Relaxed structures from a DFT study of these cases:
- a 2-atom Pd cluster on Cu(111)
- a single Pd adatom on Cu(111)
- a 3-atom Pd cluster on Cu(111)
- a 4-atom Pd cluster on Cu(111)
- a 5-atom Pd cluster on Cu(111)
- a 6-atom Pd cluster on Cu(111)

They can include metastable forms and reference structures, such as a clean host or a free molecule. Learned potentials proposed many of the starting structures, and made any amorphous part.

A slab (Cu64Pd4), relaxed in r2SCAN+rVV10 with the first 32 atoms held:
68
Lattice="10.0709 0 0 5.0354 8.7217 0 0 0 24.7" pbc="T T F"
Cu 1.259 0.727 2
Cu 3.777 0.727 2
Cu 6.294 0.727 2
Cu 8.812 0.727 2
Cu 2.518 2.907 2
Cu 5.035 2.907 2
Cu 7.553 2.907 2
Cu 10.071 2.907 2
Cu 3.777 5.088 2
Cu 6.294 5.088 2
Cu 8.812 5.088 2
Cu 11.33 5.088 2
Cu 5.035 7.268 2
Cu 7.553 7.268 2
Cu 10.071 7.268 2
Cu 12.589 7.268 2
Cu 2.518 1.454 4.056
Cu 5.035 1.454 4.056
Cu 7.553 1.454 4.056
Cu 10.071 1.454 4.056
Cu 3.777 3.634 4.056
Cu 6.294 3.634 4.056
Cu 8.812 3.634 4.056
Cu 11.33 3.634 4.056
Cu 5.035 5.814 4.056
Cu 7.553 5.814 4.056
Cu 10.071 5.814 4.056
Cu 12.589 5.814 4.056
Cu 6.294 7.995 4.056
Cu 8.812 7.995 4.056
Cu 11.33 7.995 4.056
Cu 13.848 7.995 4.056
Cu 2.518 0.001 6.097
Cu 5.034 0.001 6.094
Cu 3.776 2.171 6.052
Cu 6.308 2.177 6.08
Cu 8.811 2.193 6.138
Cu 11.315 2.178 6.081
Cu 5.032 4.37 6.076
Cu 7.549 4.354 6.111
Cu 10.071 4.354 6.108
Cu 12.591 4.371 6.073
Cu 3.777 6.542 6.099
Cu 6.298 6.545 6.099
Cu 8.811 6.54 6.113
Cu 11.325 6.548 6.096
Cu 12.595 8.717 6.092
Cu 15.103 8.718 6.095
Cu 2.516 2.918 8.026
Cu 5.036 2.911 8.027
Cu 1.22 0.7 8.125
Cu 3.78 0.697 8.135
Cu 6.34 0.695 8.114
Cu 8.814 0.728 8.148
Cu 3.775 5.122 8.143
Cu 6.322 5.122 8.135
Cu 8.809 5.083 8.149
Cu 11.295 5.126 8.125
Cu 7.532 2.907 8.223
Cu 10.09 2.91 8.221
Cu 5.033 7.268 8.152
Cu 7.552 7.277 8.159
Cu 10.071 7.277 8.157
Cu 12.592 7.267 8.152
Pd 5.145 1.548 10.095
Pd 2.44 1.57 10.096
Pd 5.11 4.235 10.114
Pd 12.488 4.255 10.112

A slab (Cu64Pd4), relaxed in r2SCAN+rVV10 with the first 32 atoms held:
68
Lattice="10.0709 0 0 5.0354 8.7217 0 0 0 24.7" pbc="T T F"
Cu 1.259 0.727 2
Cu 3.777 0.727 2
Cu 6.294 0.727 2
Cu 8.812 0.727 2
Cu 2.518 2.907 2
Cu 5.035 2.907 2
Cu 7.553 2.907 2
Cu 10.071 2.907 2
Cu 3.777 5.088 2
Cu 6.294 5.088 2
Cu 8.812 5.088 2
Cu 11.33 5.088 2
Cu 5.035 7.268 2
Cu 7.553 7.268 2
Cu 10.071 7.268 2
Cu 12.589 7.268 2
Cu 2.518 1.454 4.056
Cu 5.035 1.454 4.056
Cu 7.553 1.454 4.056
Cu 10.071 1.454 4.056
Cu 3.777 3.634 4.056
Cu 6.294 3.634 4.056
Cu 8.812 3.634 4.056
Cu 11.33 3.634 4.056
Cu 5.035 5.814 4.056
Cu 7.553 5.814 4.056
Cu 10.071 5.814 4.056
Cu 12.589 5.814 4.056
Cu 6.294 7.995 4.056
Cu 8.812 7.995 4.056
Cu 11.33 7.995 4.056
Cu 13.848 7.995 4.056
Cu 0.007 0.009 6.088
Cu 2.526 0.01 6.104
Cu 5.044 0.009 6.087
Cu 7.561 0.004 6.085
Cu 1.263 2.183 6.114
Cu 3.789 2.183 6.114
Cu 6.299 2.182 6.087
Cu 8.824 2.182 6.087
Cu 2.526 4.369 6.114
Cu 5.04 4.362 6.105
Cu 7.562 4.375 6.066
Cu 10.084 4.363 6.105
Cu 3.781 6.544 6.086
Cu 6.311 6.541 6.066
Cu 8.812 6.541 6.066
Cu 11.342 6.544 6.087
Cu 6.261 0.754 8.116
Cu 8.86 0.756 8.116
Cu 2.525 2.911 8.142
Cu 7.561 2.98 8.067
Cu 6.309 5.095 8.124
Cu 8.814 5.096 8.124
Cu 5.102 7.237 8.067
Cu 10.021 7.239 8.068
Cu 12.6 7.225 8.115
Cu 7.561 7.265 8.124
Cu 1.271 0.721 8.168
Cu 3.778 0.722 8.166
Cu 5.049 2.92 8.168
Cu 10.073 2.921 8.167
Cu 3.796 5.091 8.167
Cu 11.327 5.093 8.168
Pd 7.558 1.585 10.088
Pd 11.235 7.932 10.088
Pd 13.969 7.941 10.088
Pd 7.564 0.006 12.16

A slab (Cu64Pd4), relaxed in r2SCAN+rVV10 with the first 32 atoms held:
68
Lattice="10.0709 0 0 5.0354 8.7217 0 0 0 24.7" pbc="T T F"
Cu 1.259 0.727 2
Cu 3.777 0.727 2
Cu 6.294 0.727 2
Cu 8.812 0.727 2
Cu 2.518 2.907 2
Cu 5.035 2.907 2
Cu 7.553 2.907 2
Cu 10.071 2.907 2
Cu 3.777 5.088 2
Cu 6.294 5.088 2
Cu 8.812 5.088 2
Cu 11.33 5.088 2
Cu 5.035 7.268 2
Cu 7.553 7.268 2
Cu 10.071 7.268 2
Cu 12.589 7.268 2
Cu 2.518 1.454 4.056
Cu 5.035 1.454 4.056
Cu 7.553 1.454 4.056
Cu 10.071 1.454 4.056
Cu 3.777 3.634 4.056
Cu 6.294 3.634 4.056
Cu 8.812 3.634 4.056
Cu 11.33 3.634 4.056
Cu 5.035 5.814 4.056
Cu 7.553 5.814 4.056
Cu 10.071 5.814 4.056
Cu 12.589 5.814 4.056
Cu 6.294 7.995 4.056
Cu 8.812 7.995 4.056
Cu 11.33 7.995 4.056
Cu 13.848 7.995 4.056
Cu 0.003 0.001 6.116
Cu 2.525 0.009 6.081
Cu 5.045 0.008 6.082
Cu 7.567 0.001 6.116
Cu 1.27 2.182 6.082
Cu 3.785 2.185 6.077
Cu 6.3 2.182 6.083
Cu 8.82 2.185 6.1
Cu 2.53 4.365 6.082
Cu 5.04 4.365 6.083
Cu 7.564 4.366 6.082
Cu 10.077 4.366 6.081
Cu 6.303 6.545 6.099
Cu 8.82 6.543 6.081
Cu 11.337 6.545 6.1
Cu 3.785 6.552 6.116
Cu 1.271 0.733 8.14
Cu 6.299 0.733 8.14
Cu 3.785 0.754 8.113
Cu 2.546 2.9 8.113
Cu 5.025 2.901 8.114
Cu 7.507 2.884 8.107
Cu 10.135 2.883 8.105
Cu 3.785 5.088 8.14
Cu 6.252 5.058 8.108
Cu 8.821 5.092 8.111
Cu 11.39 5.056 8.105
Cu 7.564 7.336 8.104
Cu 10.074 7.335 8.107
Cu 8.82 0.745 8.185
Cu 5.056 7.265 8.185
Cu 12.582 7.264 8.186
Pd 8.824 3.482 10.086
Pd 7.429 5.904 10.086
Pd 10.222 5.9 10.086
Pd 8.824 5.095 12.116

A slab (Cu64Pd4), relaxed in RPBE with the first 32 atoms held:
68
Lattice="10.3891 0 0 5.1946 8.9972 0 0 0 25.4805" pbc="T T F"
Cu 1.299 0.75 2.063
Cu 3.896 0.75 2.063
Cu 6.493 0.75 2.063
Cu 9.091 0.75 2.063
Cu 2.598 2.999 2.063
Cu 5.194 2.999 2.063
Cu 7.792 2.999 2.063
Cu 10.389 2.999 2.063
Cu 3.896 5.249 2.063
Cu 6.493 5.249 2.063
Cu 9.091 5.249 2.063
Cu 11.688 5.249 2.063
Cu 5.194 7.498 2.063
Cu 7.792 7.498 2.063
Cu 10.389 7.498 2.063
Cu 12.987 7.498 2.063
Cu 2.598 1.5 4.184
Cu 5.194 1.5 4.184
Cu 7.792 1.5 4.184
Cu 10.389 1.5 4.184
Cu 3.896 3.749 4.184
Cu 6.493 3.749 4.184
Cu 9.091 3.749 4.184
Cu 11.688 3.749 4.184
Cu 5.194 5.998 4.184
Cu 7.792 5.998 4.184
Cu 10.389 5.998 4.184
Cu 12.987 5.998 4.184
Cu 6.493 8.248 4.184
Cu 9.091 8.248 4.184
Cu 11.688 8.248 4.184
Cu 14.286 8.248 4.184
Cu 2.595 0 6.267
Cu 7.784 0 6.276
Cu 10.384 0.002 6.261
Cu 3.899 2.25 6.272
Cu 6.485 2.253 6.277
Cu 9.085 2.255 6.276
Cu 11.685 2.252 6.283
Cu 2.6 4.496 6.287
Cu 5.194 4.494 6.273
Cu 7.795 4.495 6.278
Cu 10.394 4.497 6.309
Cu 6.492 6.748 6.268
Cu 9.095 6.744 6.288
Cu 11.69 6.743 6.309
Cu 14.281 6.748 6.283
Cu 10.393 8.994 6.277
Cu 3.853 0.709 8.35
Cu 1.29 0.733 8.363
Cu 6.481 0.707 8.371
Cu 9.127 0.728 8.352
Cu 2.553 2.962 8.378
Cu 5.164 3.015 8.379
Cu 7.823 3.03 8.371
Cu 10.382 2.986 8.413
Cu 11.71 5.235 8.438
Cu 3.905 5.304 8.378
Cu 6.507 5.304 8.35
Cu 9.098 5.257 8.41
Cu 5.204 7.513 8.363
Cu 7.791 7.497 8.373
Cu 10.385 7.486 8.41
Cu 12.993 7.509 8.413
Pd 5.075 1.429 10.447
Pd 7.84 1.47 10.401
Pd 3.707 3.856 10.447
Pd 6.492 3.885 10.448

A slab (Cu64Pd4), relaxed in PBEsol with the first 32 atoms held:
68
Lattice="10.08 0 0 5.04 8.7295 0 0 0 24.7222" pbc="T T F"
Cu 1.26 0.728 2.002
Cu 3.78 0.728 2.002
Cu 6.3 0.728 2.002
Cu 8.82 0.728 2.002
Cu 2.52 2.91 2.002
Cu 5.04 2.91 2.002
Cu 7.56 2.91 2.002
Cu 10.08 2.91 2.002
Cu 3.78 5.093 2.002
Cu 6.3 5.093 2.002
Cu 8.82 5.093 2.002
Cu 11.34 5.093 2.002
Cu 5.04 7.275 2.002
Cu 7.56 7.275 2.002
Cu 10.08 7.275 2.002
Cu 12.6 7.275 2.002
Cu 2.52 1.455 4.06
Cu 5.04 1.455 4.06
Cu 7.56 1.455 4.06
Cu 10.08 1.455 4.06
Cu 3.78 3.637 4.06
Cu 6.3 3.637 4.06
Cu 8.82 3.637 4.06
Cu 11.34 3.637 4.06
Cu 5.04 5.819 4.06
Cu 7.56 5.819 4.06
Cu 10.08 5.819 4.06
Cu 12.6 5.819 4.06
Cu 6.3 8.002 4.06
Cu 8.82 8.002 4.06
Cu 11.34 8.002 4.06
Cu 13.861 8.002 4.06
Cu 0.001 0.001 6.08
Cu 2.518 -0.001 6.087
Cu 3.782 2.183 6.087
Cu 6.297 2.186 6.089
Cu 8.821 2.189 6.092
Cu 11.335 2.184 6.101
Cu 2.523 4.365 6.106
Cu 5.042 4.366 6.087
Cu 7.568 4.367 6.094
Cu 10.088 4.365 6.134
Cu 8.828 6.545 6.113
Cu 11.345 6.544 6.134
Cu 6.302 6.552 6.087
Cu 13.858 6.553 6.102
Cu 10.084 8.725 6.094
Cu 12.597 8.729 6.092
Cu 1.254 0.712 8.129
Cu 3.737 0.688 8.104
Cu 6.293 0.687 8.113
Cu 8.863 0.704 8.1
Cu 2.475 2.871 8.128
Cu 5.014 2.926 8.116
Cu 7.592 2.941 8.113
Cu 3.794 5.153 8.129
Cu 6.314 5.152 8.103
Cu 5.052 7.291 8.13
Cu 7.563 7.275 8.14
Cu 10.072 2.897 8.183
Cu 8.828 5.1 8.179
Cu 11.368 5.078 8.205
Cu 10.08 7.267 8.179
Cu 12.609 7.29 8.183
Pd 4.934 1.389 10.133
Pd 7.615 1.427 10.089
Pd 3.612 3.735 10.125
Pd 6.304 3.765 10.133

A slab (Cu64Pd4), relaxed in RPBE with the first 32 atoms held:
68
Lattice="10.3891 0 0 5.1946 8.9972 0 0 0 25.4805" pbc="T T F"
Cu 1.299 0.75 2.063
Cu 3.896 0.75 2.063
Cu 6.493 0.75 2.063
Cu 9.091 0.75 2.063
Cu 2.598 2.999 2.063
Cu 5.194 2.999 2.063
Cu 7.792 2.999 2.063
Cu 10.389 2.999 2.063
Cu 3.896 5.249 2.063
Cu 6.493 5.249 2.063
Cu 9.091 5.249 2.063
Cu 11.688 5.249 2.063
Cu 5.194 7.498 2.063
Cu 7.792 7.498 2.063
Cu 10.389 7.498 2.063
Cu 12.987 7.498 2.063
Cu 2.598 1.5 4.184
Cu 5.194 1.5 4.184
Cu 7.792 1.5 4.184
Cu 10.389 1.5 4.184
Cu 3.896 3.749 4.184
Cu 6.493 3.749 4.184
Cu 9.091 3.749 4.184
Cu 11.688 3.749 4.184
Cu 5.194 5.998 4.184
Cu 7.792 5.998 4.184
Cu 10.389 5.998 4.184
Cu 12.987 5.998 4.184
Cu 6.493 8.248 4.184
Cu 9.091 8.248 4.184
Cu 11.688 8.248 4.184
Cu 14.286 8.248 4.184
Cu 2.596 0.005 6.285
Cu 5.199 0.004 6.278
Cu 7.791 0 6.278
Cu 10.383 0.004 6.279
Cu 3.899 2.247 6.295
Cu 6.491 2.242 6.279
Cu 9.091 2.242 6.278
Cu 11.683 2.247 6.295
Cu 5.189 4.495 6.285
Cu 7.791 4.503 6.254
Cu 10.393 4.496 6.285
Cu 12.985 4.503 6.295
Cu 6.497 6.745 6.254
Cu 9.085 6.745 6.254
Cu 14.278 6.75 6.278
Cu 11.694 6.75 6.278
Cu 7.791 3.06 8.33
Cu 5.247 7.466 8.33
Cu 10.335 7.467 8.329
Cu 1.306 0.741 8.405
Cu 3.886 0.741 8.404
Cu 6.449 0.773 8.383
Cu 9.131 0.775 8.383
Cu 2.596 2.999 8.382
Cu 5.197 3.01 8.405
Cu 10.385 3.011 8.404
Cu 3.907 5.245 8.404
Cu 11.675 5.246 8.405
Cu 6.499 5.252 8.361
Cu 9.083 5.252 8.361
Cu 12.987 7.449 8.383
Cu 7.791 7.49 8.361
Pd 7.788 1.609 10.411
Pd 11.593 8.189 10.411
Pd 14.381 8.194 10.411
Pd 12.985 8.996 12.543

A slab (Cu64Pd4), relaxed in PBEsol with the first 32 atoms held:
68
Lattice="10.08 0 0 5.04 8.7295 0 0 0 24.7222" pbc="T T F"
Cu 1.26 0.728 2.002
Cu 3.78 0.728 2.002
Cu 6.3 0.728 2.002
Cu 8.82 0.728 2.002
Cu 2.52 2.91 2.002
Cu 5.04 2.91 2.002
Cu 7.56 2.91 2.002
Cu 10.08 2.91 2.002
Cu 3.78 5.093 2.002
Cu 6.3 5.093 2.002
Cu 8.82 5.093 2.002
Cu 11.34 5.093 2.002
Cu 5.04 7.275 2.002
Cu 7.56 7.275 2.002
Cu 10.08 7.275 2.002
Cu 12.6 7.275 2.002
Cu 2.52 1.455 4.06
Cu 5.04 1.455 4.06
Cu 7.56 1.455 4.06
Cu 10.08 1.455 4.06
Cu 3.78 3.637 4.06
Cu 6.3 3.637 4.06
Cu 8.82 3.637 4.06
Cu 11.34 3.637 4.06
Cu 5.04 5.819 4.06
Cu 7.56 5.819 4.06
Cu 10.08 5.819 4.06
Cu 12.6 5.819 4.06
Cu 6.3 8.002 4.06
Cu 8.82 8.002 4.06
Cu 11.34 8.002 4.06
Cu 13.861 8.002 4.06
Cu 0.002 0.005 6.093
Cu 2.522 0.007 6.109
Cu 5.043 0.005 6.093
Cu 7.563 0.001 6.09
Cu 1.259 2.182 6.118
Cu 3.787 2.182 6.118
Cu 6.3 2.182 6.093
Cu 8.826 2.182 6.093
Cu 2.523 4.371 6.118
Cu 5.038 4.363 6.109
Cu 7.563 4.375 6.072
Cu 10.088 4.364 6.109
Cu 3.78 6.547 6.092
Cu 6.311 6.544 6.072
Cu 8.815 6.544 6.072
Cu 11.346 6.547 6.093
Cu 6.26 0.752 8.119
Cu 8.864 0.755 8.118
Cu 2.523 2.911 8.144
Cu 7.563 2.978 8.079
Cu 6.309 5.097 8.127
Cu 8.817 5.098 8.127
Cu 5.101 7.242 8.079
Cu 10.025 7.243 8.08
Cu 12.605 7.227 8.119
Cu 7.563 7.269 8.127
Cu 1.267 0.719 8.173
Cu 3.776 0.719 8.171
Cu 5.049 2.92 8.172
Cu 10.077 2.921 8.172
Cu 3.794 5.093 8.171
Cu 11.332 5.095 8.172
Pd 7.559 1.565 10.091
Pd 11.253 7.946 10.091
Pd 13.96 7.954 10.091
Pd 7.564 0.002 12.152

A slab (Cu64Pd5), relaxed in r2SCAN+rVV10 with the first 32 atoms held:
69
Lattice="10.0709 0 0 5.0354 8.7217 0 0 0 24.7" pbc="T T F"
Cu 1.259 0.727 2
Cu 3.777 0.727 2
Cu 6.294 0.727 2
Cu 8.812 0.727 2
Cu 2.518 2.907 2
Cu 5.035 2.907 2
Cu 7.553 2.907 2
Cu 10.071 2.907 2
Cu 3.777 5.088 2
Cu 6.294 5.088 2
Cu 8.812 5.088 2
Cu 11.33 5.088 2
Cu 5.035 7.268 2
Cu 7.553 7.268 2
Cu 10.071 7.268 2
Cu 12.589 7.268 2
Cu 2.518 1.454 4.056
Cu 5.035 1.454 4.056
Cu 7.553 1.454 4.056
Cu 10.071 1.454 4.056
Cu 3.777 3.634 4.056
Cu 6.294 3.634 4.056
Cu 8.812 3.634 4.056
Cu 11.33 3.634 4.056
Cu 5.035 5.814 4.056
Cu 7.553 5.814 4.056
Cu 10.071 5.814 4.056
Cu 12.589 5.814 4.056
Cu 6.294 7.995 4.056
Cu 8.812 7.995 4.056
Cu 11.33 7.995 4.056
Cu 13.848 7.995 4.056
Cu 0.005 0 6.093
Cu 2.516 0.007 6.079
Cu 5.038 0.001 6.089
Cu 7.549 0 6.087
Cu 3.774 2.18 6.1
Cu 6.292 2.175 6.089
Cu 8.813 2.182 6.092
Cu 11.326 2.182 6.125
Cu 5.026 4.356 6.079
Cu 7.558 4.364 6.089
Cu 10.06 4.364 6.147
Cu 12.583 4.359 6.124
Cu 3.777 6.534 6.093
Cu 6.286 6.544 6.059
Cu 8.811 6.532 6.09
Cu 11.327 6.535 6.093
Cu 3.728 0.729 8.115
Cu 6.308 0.718 8.132
Cu 8.861 0.702 8.108
Cu 5.007 2.947 8.115
Cu 7.59 2.934 8.104
Cu 6.276 5.142 8.071
Cu 10.064 7.22 8.106
Cu 12.632 7.234 8.108
Cu 5.032 7.267 8.134
Cu 7.496 7.254 8.072
Cu 1.262 0.718 8.174
Cu 2.509 2.909 8.178
Cu 10.069 2.9 8.192
Cu 3.782 5.087 8.172
Cu 8.782 5.102 8.233
Cu 11.332 5.087 8.19
Pd 6.355 3.798 10.103
Pd 8.699 7.861 10.103
Pd 4.956 1.5 10.158
Pd 7.725 1.464 10.152
Pd 11.406 7.844 10.153

A slab (Cu64Pd5), relaxed in r2SCAN+rVV10 with the first 32 atoms held:
69
Lattice="10.0709 0 0 5.0354 8.7217 0 0 0 24.7" pbc="T T F"
Cu 1.259 0.727 2
Cu 3.777 0.727 2
Cu 6.294 0.727 2
Cu 8.812 0.727 2
Cu 2.518 2.907 2
Cu 5.035 2.907 2
Cu 7.553 2.907 2
Cu 10.071 2.907 2
Cu 3.777 5.088 2
Cu 6.294 5.088 2
Cu 8.812 5.088 2
Cu 11.33 5.088 2
Cu 5.035 7.268 2
Cu 7.553 7.268 2
Cu 10.071 7.268 2
Cu 12.589 7.268 2
Cu 2.518 1.454 4.056
Cu 5.035 1.454 4.056
Cu 7.553 1.454 4.056
Cu 10.071 1.454 4.056
Cu 3.777 3.634 4.056
Cu 6.294 3.634 4.056
Cu 8.812 3.634 4.056
Cu 11.33 3.634 4.056
Cu 5.035 5.814 4.056
Cu 7.553 5.814 4.056
Cu 10.071 5.814 4.056
Cu 12.589 5.814 4.056
Cu 6.294 7.995 4.056
Cu 8.812 7.995 4.056
Cu 11.33 7.995 4.056
Cu 13.848 7.995 4.056
Cu 5.041 0.013 6.081
Cu 7.545 0.008 6.102
Cu 10.07 0.003 6.116
Cu 1.265 2.172 6.089
Cu 3.774 2.194 6.083
Cu 6.304 2.176 6.138
Cu 8.803 2.186 6.103
Cu 2.518 4.362 6.096
Cu 5.024 4.358 6.083
Cu 7.546 4.351 6.081
Cu 10.08 4.359 6.077
Cu 3.788 6.543 6.088
Cu 6.298 6.543 6.093
Cu 8.808 6.545 6.06
Cu 11.337 6.536 6.077
Cu 7.554 8.72 6.093
Cu 8.815 5.074 8.041
Cu 10.083 7.274 8.041
Cu 8.809 0.73 8.146
Cu 3.771 0.793 8.095
Cu 10.088 2.846 8.108
Cu 5.032 2.91 8.143
Cu 6.236 5.061 8.095
Cu 11.358 5.073 8.141
Cu 7.53 7.283 8.132
Cu 12.652 7.286 8.107
Cu 1.274 0.72 8.162
Cu 6.285 0.71 8.231
Cu 2.512 2.915 8.152
Cu 7.563 2.924 8.229
Cu 3.769 5.09 8.151
Cu 5.051 7.26 8.161
Pd 9.949 4.311 10.105
Pd 7.56 5.686 10.088
Pd 11.314 6.678 10.104
Pd 8.928 8.056 10.088
Pd 9.428 6.189 11.88

A slab (Cu64Pd5), relaxed in RPBE with the first 32 atoms held:
69
Lattice="10.3891 0 0 5.1946 8.9972 0 0 0 25.4805" pbc="T T F"
Cu 1.299 0.75 2.063
Cu 3.896 0.75 2.063
Cu 6.493 0.75 2.063
Cu 9.091 0.75 2.063
Cu 2.598 2.999 2.063
Cu 5.194 2.999 2.063
Cu 7.792 2.999 2.063
Cu 10.389 2.999 2.063
Cu 3.896 5.249 2.063
Cu 6.493 5.249 2.063
Cu 9.091 5.249 2.063
Cu 11.688 5.249 2.063
Cu 5.194 7.498 2.063
Cu 7.792 7.498 2.063
Cu 10.389 7.498 2.063
Cu 12.987 7.498 2.063
Cu 2.598 1.5 4.184
Cu 5.194 1.5 4.184
Cu 7.792 1.5 4.184
Cu 10.389 1.5 4.184
Cu 3.896 3.749 4.184
Cu 6.493 3.749 4.184
Cu 9.091 3.749 4.184
Cu 11.688 3.749 4.184
Cu 5.194 5.998 4.184
Cu 7.792 5.998 4.184
Cu 10.389 5.998 4.184
Cu 12.987 5.998 4.184
Cu 6.493 8.248 4.184
Cu 9.091 8.248 4.184
Cu 11.688 8.248 4.184
Cu 14.286 8.248 4.184
Cu 6.49 6.749 6.25
Cu 0.004 0.002 6.276
Cu 2.6 0.008 6.265
Cu 5.199 0.003 6.279
Cu 7.788 0.002 6.276
Cu 3.898 2.248 6.289
Cu 6.493 2.244 6.28
Cu 9.09 2.253 6.281
Cu 11.686 2.251 6.302
Cu 5.189 4.492 6.266
Cu 7.798 4.499 6.277
Cu 10.382 4.503 6.323
Cu 12.984 4.499 6.303
Cu 3.896 6.743 6.276
Cu 9.093 6.742 6.277
Cu 11.685 6.747 6.28
Cu 6.478 5.297 8.328
Cu 7.741 7.486 8.327
Cu 1.3 0.743 8.406
Cu 6.512 0.738 8.389
Cu 9.141 0.728 8.361
Cu 3.845 0.754 8.373
Cu 2.588 3.004 8.413
Cu 5.165 3.039 8.373
Cu 7.831 3.026 8.368
Cu 10.393 2.994 8.426
Cu 11.694 5.248 8.426
Cu 3.903 5.25 8.406
Cu 5.195 7.497 8.367
Cu 10.385 7.451 8.366
Cu 13.031 7.465 8.361
Cu 9.069 5.261 8.458
Pd 6.546 3.89 10.418
Pd 8.992 8.127 10.417
Pd 5.132 1.533 10.462
Pd 7.953 1.501 10.465
Pd 11.765 8.103 10.464

A slab (Cu64Pd5), relaxed in PBEsol with the first 32 atoms held:
69
Lattice="10.08 0 0 5.04 8.7295 0 0 0 24.7222" pbc="T T F"
Cu 1.26 0.728 2.002
Cu 3.78 0.728 2.002
Cu 6.3 0.728 2.002
Cu 8.82 0.728 2.002
Cu 2.52 2.91 2.002
Cu 5.04 2.91 2.002
Cu 7.56 2.91 2.002
Cu 10.08 2.91 2.002
Cu 3.78 5.093 2.002
Cu 6.3 5.093 2.002
Cu 8.82 5.093 2.002
Cu 11.34 5.093 2.002
Cu 5.04 7.275 2.002
Cu 7.56 7.275 2.002
Cu 10.08 7.275 2.002
Cu 12.6 7.275 2.002
Cu 2.52 1.455 4.06
Cu 5.04 1.455 4.06
Cu 7.56 1.455 4.06
Cu 10.08 1.455 4.06
Cu 3.78 3.637 4.06
Cu 6.3 3.637 4.06
Cu 8.82 3.637 4.06
Cu 11.34 3.637 4.06
Cu 5.04 5.819 4.06
Cu 7.56 5.819 4.06
Cu 10.08 5.819 4.06
Cu 12.6 5.819 4.06
Cu 6.3 8.002 4.06
Cu 8.82 8.002 4.06
Cu 11.34 8.002 4.06
Cu 13.861 8.002 4.06
Cu 0.006 0.001 6.097
Cu 2.519 0.007 6.083
Cu 5.043 0.001 6.092
Cu 7.558 0 6.091
Cu 3.778 2.183 6.103
Cu 6.299 2.178 6.092
Cu 8.823 2.184 6.097
Cu 11.337 2.185 6.128
Cu 5.033 4.362 6.083
Cu 7.567 4.369 6.095
Cu 12.596 4.364 6.128
Cu 3.782 6.54 6.097
Cu 8.82 6.538 6.095
Cu 11.339 6.542 6.097
Cu 6.294 6.55 6.067
Cu 10.071 4.369 6.151
Cu 3.731 0.733 8.117
Cu 6.315 0.719 8.129
Cu 8.871 0.703 8.116
Cu 5.01 2.95 8.117
Cu 7.599 2.937 8.108
Cu 6.283 5.145 8.083
Cu 10.076 7.226 8.109
Cu 12.645 7.242 8.116
Cu 5.039 7.274 8.137
Cu 7.506 7.262 8.084
Cu 1.264 0.72 8.176
Cu 2.512 2.913 8.181
Cu 10.08 2.904 8.196
Cu 3.787 5.092 8.176
Cu 8.792 5.108 8.239
Cu 11.344 5.093 8.194
Pd 6.357 3.772 10.102
Pd 8.732 7.887 10.102
Pd 4.975 1.494 10.155
Pd 7.709 1.461 10.151
Pd 11.409 7.873 10.152

A slab (Cu64Pd5), relaxed in RPBE with the first 32 atoms held:
69
Lattice="10.3891 0 0 5.1946 8.9972 0 0 0 25.4805" pbc="T T F"
Cu 1.299 0.75 2.063
Cu 3.896 0.75 2.063
Cu 6.493 0.75 2.063
Cu 9.091 0.75 2.063
Cu 2.598 2.999 2.063
Cu 5.194 2.999 2.063
Cu 7.792 2.999 2.063
Cu 10.389 2.999 2.063
Cu 3.896 5.249 2.063
Cu 6.493 5.249 2.063
Cu 9.091 5.249 2.063
Cu 11.688 5.249 2.063
Cu 5.194 7.498 2.063
Cu 7.792 7.498 2.063
Cu 10.389 7.498 2.063
Cu 12.987 7.498 2.063
Cu 2.598 1.5 4.184
Cu 5.194 1.5 4.184
Cu 7.792 1.5 4.184
Cu 10.389 1.5 4.184
Cu 3.896 3.749 4.184
Cu 6.493 3.749 4.184
Cu 9.091 3.749 4.184
Cu 11.688 3.749 4.184
Cu 5.194 5.998 4.184
Cu 7.792 5.998 4.184
Cu 10.389 5.998 4.184
Cu 12.987 5.998 4.184
Cu 6.493 8.248 4.184
Cu 9.091 8.248 4.184
Cu 11.688 8.248 4.184
Cu 14.286 8.248 4.184
Cu 5.198 0.01 6.271
Cu 7.782 0.004 6.29
Cu 10.388 0.001 6.297
Cu 1.301 2.242 6.276
Cu 6.503 2.243 6.321
Cu 3.892 2.258 6.271
Cu 9.082 2.256 6.29
Cu 5.185 4.497 6.271
Cu 7.785 4.491 6.271
Cu 10.396 4.499 6.269
Cu 12.982 4.501 6.284
Cu 6.499 6.749 6.283
Cu 9.087 6.75 6.253
Cu 11.691 6.741 6.269
Cu 3.904 6.75 6.276
Cu 7.794 8.992 6.283
Cu 9.091 5.232 8.297
Cu 10.403 7.505 8.297
Cu 1.311 0.744 8.398
Cu 3.889 0.807 8.358
Cu 9.088 0.751 8.383
Cu 10.406 2.944 8.369
Cu 2.593 3.004 8.39
Cu 5.191 3.001 8.38
Cu 3.89 5.25 8.39
Cu 6.44 5.225 8.358
Cu 11.716 5.233 8.407
Cu 5.206 7.49 8.398
Cu 7.767 7.512 8.398
Cu 13.043 7.511 8.369
Cu 6.485 0.734 8.473
Cu 7.801 3.013 8.472
Pd 10.253 4.476 10.422
Pd 7.833 5.871 10.404
Pd 11.639 6.879 10.422
Pd 9.222 8.277 10.404
Pd 9.726 6.382 12.265
